Relaxed point defects in BiTe2Ba3K (Cc)

Each is one defect in a periodic cell, named by the atoms that it adds and removes. Nearby atoms may have rearranged, and its site needn't be the most stable one. Unless it was free, the lattice is the bulk crystal's, which may come from another functional.

One Te vacancy (Ba30Bi10K10Te19), relaxed in r2SCAN:
69
Lattice="0 -14.8517 0 10.5951 7.4258 7.4389 -15.885 -14.8517 7.4248" pbc="T T T"
Ba -0.728 -14.916 1.12
Bi -3.903 -13.125 1.883
Bi 1.406 -5.682 1.864
Ba -0.875 -11.1 2.715
Te -2.739 -17.665 2.871
Te 2.565 -10.23 2.867
Ba -7.098 -13.733 3.594
Ba -1.798 -6.318 3.612
Ba 3.508 1.095 3.6
K -4.565 -10.122 3.704
K 0.733 -2.723 3.721
Te 0.087 -13.93 4.567
Te -5.22 -6.492 4.562
Te 5.369 -6.495 4.577
Ba -8.659 -22.209 4.831
Ba -3.36 -14.826 4.821
Ba 1.929 -7.39 4.823
Bi -11.85 -24.016 5.578
Bi -6.559 -16.594 5.581
Bi -1.249 -9.175 5.582
Bi 4.082 -1.767 5.567
Ba -3.561 -18.614 6.431
Ba -8.836 -11.171 6.413
Ba 1.768 -11.19 6.425
Te -5.381 -12.013 6.547
Ba 7.049 -3.791 6.488
Te -10.674 -19.467 6.576
Te -0.101 -4.622 6.581
Te 5.212 2.783 6.578
Ba -9.787 -15.923 7.235
Ba -15.046 -23.396 7.299
Ba -4.459 -8.522 7.32
Ba 6.136 -8.546 7.332
Ba 0.856 -1.112 7.32
K -12.52 -12.135 7.435
K -1.922 -12.134 7.435
K 3.359 -4.72 7.436
K 8.661 2.685 7.453
K -7.263 -19.495 7.559
Te -13.169 -15.793 8.271
Te -2.569 -15.77 8.271
Te -7.873 -8.357 8.292
Te 2.715 -8.36 8.288
Te 8.022 -0.937 8.295
Ba -11.313 -22.321 8.539
Ba -5.992 -14.805 8.477
Ba -0.731 -7.458 8.535
Ba 4.578 -0.047 8.541
Bi -9.183 -13.128 9.282
Bi 1.399 -13.106 9.295
Bi -3.94 -5.663 9.311
Ba -11.462 -18.518 10.113
Ba -6.184 -11.088 10.145
Ba -0.91 -3.636 10.137
Ba 4.41 -11.092 10.15
Te -2.739 -10.216 10.295
Te 2.556 -2.783 10.291
Ba -1.799 -13.744 11.033
Ba -7.098 -21.243 11.101
K -4.664 -17.564 11.146
K 0.722 -10.139 11.132
K -9.87 -25.006 11.151
Te -5.223 -13.929 11.977
Te 0.065 -6.463 11.966
Ba -8.645 -14.845 12.241
Ba -3.373 -7.372 12.262
Bi -6.547 -9.21 13.034
Ba -3.533 -11.197 13.853
Te -5.378 -19.505 14.035
